Relaxed surfaces of FrNdCdPo3 (Cmcm)

Miller indices refer to the conventional cell with roughly a = 4.7 Å, b = 17.2 Å, c = 12.3 Å. A slab's termination, or an adsorbate's site, needn't be the most stable one. Unless it was free, the lattice is the bulk crystal's, which may come from another functional.

A (010) slab (8 Cd, 8 Fr, 8 Nd and 24 Po atoms), relaxed in r2SCAN+rVV10 with the first 24 atoms held:
48
Lattice="9.3336 0 0 0 12.2395 0 0 0 33.9921" pbc="T T F"
Nd 0 0 12.694
Nd 4.667 0 12.694
Nd 0 6.12 12.694
Nd 4.667 6.12 12.694
Cd 2.333 3.06 13.398
Cd 7 3.06 13.398
Po 0 9.18 13.828
Po 4.667 9.18 13.828
Po 2.333 0.594 14.915
Po 7 0.594 14.915
Po 2.333 5.526 14.915
Po 7 5.526 14.915
Fr 0 3.06 17.038
Fr 4.667 3.06 17.038
Fr 2.333 9.18 16.996
Fr 7 9.18 16.996
Po 0 6.714 19.119
Po 4.667 6.714 19.119
Po 0 11.646 19.119
Po 4.667 11.646 19.119
Po 2.333 3.06 20.205
Po 7 3.06 20.205
Cd 0 9.18 20.635
Cd 4.667 9.18 20.635
Fr 0 9.18 8.569
Fr 2.339 3.06 8.681
Fr 6.995 3.06 8.681
Po 2.343 6.702 10.432
Po 6.99 6.702 10.432
Po 2.343 11.657 10.432
Po 6.99 11.657 10.432
Po 0 3.06 11.559
Po 4.667 3.06 11.561
Cd 2.362 9.18 11.978
Cd 6.972 9.18 11.978
Nd 2.341 0.032 21.389
Nd 6.992 0.032 21.389
Nd 2.341 6.088 21.389
Nd 6.992 6.088 21.389
Cd 0 3.06 22.108
Cd 4.667 3.06 22.16
Po 2.366 9.18 22.457
Po 6.968 9.18 22.457
Po 4.667 0.562 23.545
Po 4.667 5.558 23.545
Po 0 0.582 23.56
Po 0 5.538 23.56
Fr 0 9.18 25.401

A (010) slab (4 Cd, 4 Fr, 4 Nd and 12 Po atoms), relaxed in r2SCAN+rVV10:
24
Lattice="4.6668 0 0 0 12.2395 0 0 0 33.9505" pbc="T T F"
Fr 0 3.06 8.807
Po 0 6.661 10.415
Po 0 11.698 10.415
Po 2.333 3.06 11.666
Cd 0 9.18 11.803
Nd 2.333 6.158 12.643
Nd 2.333 12.201 12.643
Cd 0 3.06 13.521
Po 2.333 9.18 13.718
Po 0 0.557 14.91
Po 0 5.562 14.91
Fr 0 9.18 16.909
Fr 2.333 3.06 17.041
Po 2.333 6.677 19.04
Po 2.333 11.682 19.04
Po 0 3.06 20.233
Cd 2.333 9.18 20.43
Nd 0 0.038 21.307
Nd 0 6.081 21.307
Cd 2.333 3.06 22.148
Po 0 9.18 22.284
Po 2.333 0.541 23.535
Po 2.333 5.578 23.535
Fr 2.333 9.18 25.144

A (130) slab (6 Cd, 6 Fr, 6 Nd and 18 Po atoms), relaxed in r2SCAN+rVV10 with the first 12 atoms held:
36
Lattice="11.1246 0 0 0 12.2395 0 0 0 26.6944" pbc="T T F"
Cd 4.331 9.18 11.977
Fr 8.627 9.18 12.453
Po 1.433 9.18 12.633
Po 5.509 6.714 12.931
Po 5.509 11.646 12.931
Nd 2.315 0 13.347
Nd 2.315 6.12 13.347
Po 10.245 0.594 13.763
Po 10.245 5.526 13.763
Po 3.196 3.06 14.061
Fr 7.127 3.06 14.241
Cd 0.299 3.06 14.717
Fr 0.344 9.18 8.775
Cd 7.205 9.18 8.802
Po 4.299 9.18 8.972
Po 8.342 6.651 9.077
Po 8.342 11.708 9.077
Nd 5.303 6.134 9.899
Nd 5.303 12.225 9.899
Po 2.096 0.572 10.139
Po 6.072 3.06 10.13
Po 2.096 5.548 10.139
Fr 10.061 3.06 10.303
Cd 3.289 3.06 11.034
Cd 1.34 9.18 15.661
Fr 5.693 9.18 16.392
Po 2.534 6.692 16.556
Po 9.682 9.18 16.564
Po 2.534 11.668 16.556
Nd 10.451 0.015 16.795
Nd 10.451 6.105 16.795
Po 7.413 0.531 17.617
Po 7.413 5.589 17.617
Po 0.33 3.06 17.722
Fr 4.286 3.06 17.92
Cd 8.549 3.06 17.892

A (011) slab (6 Cd, 6 Fr, 6 Nd and 18 Po atoms), relaxed in r2SCAN+rVV10:
36
Lattice="4.6668 0 0 0 21.1854 0 0 0 32.4994" pbc="T T F"
Cd 0 4.67 8.794
Po 2.333 6.25 9.116
Po 0 1.989 9.608
Po 2.333 12.009 10.458
Fr 0 8.744 11.234
Nd 2.333 3.578 11.27
Nd 0 14.131 11.449
Fr 0 19.347 11.384
Po 2.333 16.262 11.687
Po 2.333 0.857 13.109
Po 0 5.039 13.075
Cd 2.333 11.773 13.326
Cd 0 2.354 14.163
Po 2.333 9.122 14.474
Po 0 13.277 14.471
Po 0 19.032 15.445
Fr 2.333 15.921 16.122
Nd 0 10.579 16.25
Nd 2.333 21.171 16.25
Fr 2.333 5.236 16.377
Po 0 2.126 17.054
Po 0 7.88 18.028
Po 2.333 12.035 18.026
Cd 0 18.803 18.337
Cd 2.333 9.384 19.174
Po 0 16.119 19.424
Po 2.333 20.3 19.39
Po 2.333 4.895 20.812
Fr 0 1.81 21.116
Nd 0 7.026 21.051
Nd 2.333 17.58 21.229
Fr 0 12.413 21.265
Po 2.333 9.148 22.042
Po 0 19.168 22.892
Po 2.333 14.907 23.383
Cd 0 16.487 23.706

A (041) slab (6 Cd, 6 Fr, 6 Nd and 18 Po atoms), relaxed in r2SCAN+rVV10 with the first 18 atoms held:
36
Lattice="4.6668 0 0 2.3334 25.961 0 0 0 31.8243" pbc="T T F"
Cd 2.333 20.42 13.071
Po 2.333 11.35 13.172
Nd 4.667 17.3 13.426
Po 2.333 23.25 13.679
Cd 2.333 14.18 13.78
Fr 4.667 1.427 14.425
Po 2.333 18.599 15.322
Po 4.667 8.266 15.413
Nd 4.667 11.529 15.464
Po 4.667 14.792 15.514
Po 2.333 4.459 15.606
Fr 4.667 21.632 16.502
Cd 2.333 8.879 17.147
Po 4.667 25.77 17.248
Nd 4.667 5.759 17.502
Po 2.333 11.709 17.756
Cd 2.333 2.639 17.857
Fr 2.333 15.847 18.501
Fr 2.333 18.651 8.765
Po 2.333 22.834 9.08
Cd 2.333 25.476 10.023
Po 2.333 0.649 11.17
Po 4.667 19.892 11.344
Nd 4.667 23.142 11.397
Po 2.333 16.028 11.53
Fr 2.334 7.532 12.646
Po 2.333 7.009 19.357
Po 2.333 22.738 19.428
Po 4.667 3.233 19.547
Nd 2.333 25.883 19.606
Po 4.667 18.655 19.671
Nd 2.334 20.186 21.252
Cd 4.667 23.221 21.354
Po 2.333 0.138 21.84
Fr 2.333 4.078 22.285
Po 4.667 21.175 23.314
